Relaxed surfaces of La7Se10 (Cc)

Miller indices refer to the conventional cell with roughly a = 37.5 Å, b = 12.9 Å, c = 7.9 Å, beta = 98.0°. A slab's termination, or an adsorbate's site, needn't be the most stable one. Unless it was free, the lattice is the bulk crystal's, which may come from another functional.

A (100) slab with O added as an adsorbate (La28OSe40), relaxed in RPBE with the first 56 atoms held:
69
Lattice="7.9936 0 0 0 13.0569 0 0 0 34.1745" pbc="T T F"
Se 4.574 4.609 6.695
Se 0.577 8.448 6.695
La 6.833 6.213 7.723
La 2.836 6.844 7.723
Se 1.105 4.366 8.335
Se 5.102 8.691 8.335
La 3.761 2.767 8.983
La 7.758 10.29 8.983
Se 5.258 0.081 9.713
Se 1.261 12.976 9.713
Se 3.709 5.592 10.213
Se 7.706 7.465 10.213
Se 6.386 3.393 10.533
Se 2.389 9.664 10.533
La 0.808 4.904 11.471
La 4.805 8.153 11.471
La 7.414 0.863 11.827
La 3.417 12.194 11.827
Se 2.383 2.323 11.991
Se 6.38 10.734 11.991
La 4.725 4.113 12.891
La 0.728 8.944 12.891
Se 2.601 6.529 13.42
Se 6.597 6.528 13.42
Se 5.012 0.951 13.876
Se 1.015 12.106 13.876
Se 7.724 3.27 14.187
Se 3.727 9.787 14.187
La 2.11 1.612 15.24
La 6.107 11.445 15.24
Se 3.731 4.225 15.832
La 0.788 5.685 15.759
La 4.785 7.372 15.759
Se 7.727 8.832 15.832
La 6.053 2.349 16.595
La 2.056 10.708 16.595
Se 7.982 0.016 17.097
Se 3.985 13.041 17.097
Se 6.388 5.588 17.691
Se 2.391 7.469 17.691
Se 1.068 3.252 17.893
Se 5.064 9.805 17.893
La 3.452 4.888 19.043
La 7.449 8.169 19.043
La 2.117 0.803 19.426
La 6.113 12.254 19.426
Se 5.063 2.307 19.523
Se 1.066 10.75 19.523
La 7.432 4.122 20.372
La 3.435 8.935 20.372
Se 1.277 6.521 20.889
Se 5.273 6.536 20.889
Se 7.75 0.928 21.37
Se 3.753 12.129 21.37
Se 2.393 3.276 21.663
Se 6.39 9.781 21.663
La 0.787 11.631 22.824
La 4.863 1.578 23.188
Se 2.238 9.045 23.242
Se 6.776 4.084 23.325
La 7.819 7.099 23.514
La 3.989 5.421 23.719
La 4.71 10.545 24.105
O 3.69 3.191 24.355
La 1.47 2.726 24.457
Se 6.664 12.664 24.686
Se 2.71 12.975 24.714
Se 5.48 7.8 25.052
Se 1.547 5.569 25.33

A (100) slab with OH added as an adsorbate (HLa28OSe40), relaxed in RPBE with the first 56 atoms held:
70
Lattice="7.9936 0 0 0 13.0569 0 0 0 34.1745" pbc="T T F"
Se 4.574 4.609 6.695
Se 0.577 8.448 6.695
La 6.833 6.213 7.723
La 2.836 6.844 7.723
Se 1.105 4.366 8.335
Se 5.102 8.691 8.335
La 3.761 2.767 8.983
La 7.758 10.29 8.983
Se 5.258 0.081 9.713
Se 1.261 12.976 9.713
Se 3.709 5.592 10.213
Se 7.706 7.465 10.213
Se 6.386 3.393 10.533
Se 2.389 9.664 10.533
La 0.808 4.904 11.471
La 4.805 8.153 11.471
La 7.414 0.863 11.827
La 3.417 12.194 11.827
Se 2.383 2.323 11.991
Se 6.38 10.734 11.991
La 4.725 4.113 12.891
La 0.728 8.944 12.891
Se 2.601 6.529 13.42
Se 6.597 6.528 13.42
Se 5.012 0.951 13.876
Se 1.015 12.106 13.876
Se 7.724 3.27 14.187
Se 3.727 9.787 14.187
La 2.11 1.612 15.24
La 6.107 11.445 15.24
Se 3.731 4.225 15.832
La 0.788 5.685 15.759
La 4.785 7.372 15.759
Se 7.727 8.832 15.832
La 6.053 2.349 16.595
La 2.056 10.708 16.595
Se 7.982 0.016 17.097
Se 3.985 13.041 17.097
Se 6.388 5.588 17.691
Se 2.391 7.469 17.691
Se 1.068 3.252 17.893
Se 5.064 9.805 17.893
La 3.452 4.888 19.043
La 7.449 8.169 19.043
La 2.117 0.803 19.426
La 6.113 12.254 19.426
Se 5.063 2.307 19.523
Se 1.066 10.75 19.523
La 7.432 4.122 20.372
La 3.435 8.935 20.372
Se 1.277 6.521 20.889
Se 5.273 6.536 20.889
Se 7.75 0.928 21.37
Se 3.753 12.129 21.37
Se 2.393 3.276 21.663
Se 6.39 9.781 21.663
La 0.787 11.569 22.743
La 4.829 1.536 22.964
Se 6.558 4.086 23.286
Se 2.22 8.99 23.281
La 7.672 7.108 23.414
La 3.761 5.638 23.56
La 4.68 10.589 24.065
La 1.119 2.583 24.207
O 3.614 3.183 24.468
Se 6.645 12.773 24.605
Se 2.66 13.025 24.637
Se 5.359 7.799 25.019
Se 1.354 5.429 25.189
H 3.892 3.123 25.4

A (100) slab with OH added as an adsorbate (HLa28OSe40), relaxed in RPBE with the first 56 atoms held:
70
Lattice="7.9936 0 0 0 13.0569 0 0 0 34.1745" pbc="T T F"
Se 4.574 4.609 6.695
Se 0.577 8.448 6.695
La 6.833 6.213 7.723
La 2.836 6.844 7.723
Se 1.105 4.366 8.335
Se 5.102 8.691 8.335
La 3.761 2.767 8.983
La 7.758 10.29 8.983
Se 5.258 0.081 9.713
Se 1.261 12.976 9.713
Se 3.709 5.592 10.213
Se 7.706 7.465 10.213
Se 6.386 3.393 10.533
Se 2.389 9.664 10.533
La 0.808 4.904 11.471
La 4.805 8.153 11.471
La 7.414 0.863 11.827
La 3.417 12.194 11.827
Se 2.383 2.323 11.991
Se 6.38 10.734 11.991
La 4.725 4.113 12.891
La 0.728 8.944 12.891
Se 2.601 6.529 13.42
Se 6.597 6.528 13.42
Se 5.012 0.951 13.876
Se 1.015 12.106 13.876
Se 7.724 3.27 14.187
Se 3.727 9.787 14.187
La 2.11 1.612 15.24
La 6.107 11.445 15.24
Se 3.731 4.225 15.832
La 0.788 5.685 15.759
La 4.785 7.372 15.759
Se 7.727 8.832 15.832
La 6.053 2.349 16.595
La 2.056 10.708 16.595
Se 7.982 0.016 17.097
Se 3.985 13.041 17.097
Se 6.388 5.588 17.691
Se 2.391 7.469 17.691
Se 1.068 3.252 17.893
Se 5.064 9.805 17.893
La 3.452 4.888 19.043
La 7.449 8.169 19.043
La 2.117 0.803 19.426
La 6.113 12.254 19.426
Se 5.063 2.307 19.523
Se 1.066 10.75 19.523
La 7.432 4.122 20.372
La 3.435 8.935 20.372
Se 1.277 6.521 20.889
Se 5.273 6.536 20.889
Se 7.75 0.928 21.37
Se 3.753 12.129 21.37
Se 2.393 3.276 21.663
Se 6.39 9.781 21.663
La 4.788 1.534 22.732
La 0.81 11.608 22.762
Se 6.212 4.113 23.34
Se 2.206 8.982 23.273
La 3.562 6.034 23.397
La 7.555 7.044 23.409
La 4.672 10.649 24.068
Se 6.62 12.794 24.533
Se 2.713 0.125 24.56
La 0.592 2.444 24.718
Se 5.33 7.907 25.039
Se 1.358 5.409 25.082
O 0.206 2.357 26.759
H 0.053 2.351 27.714
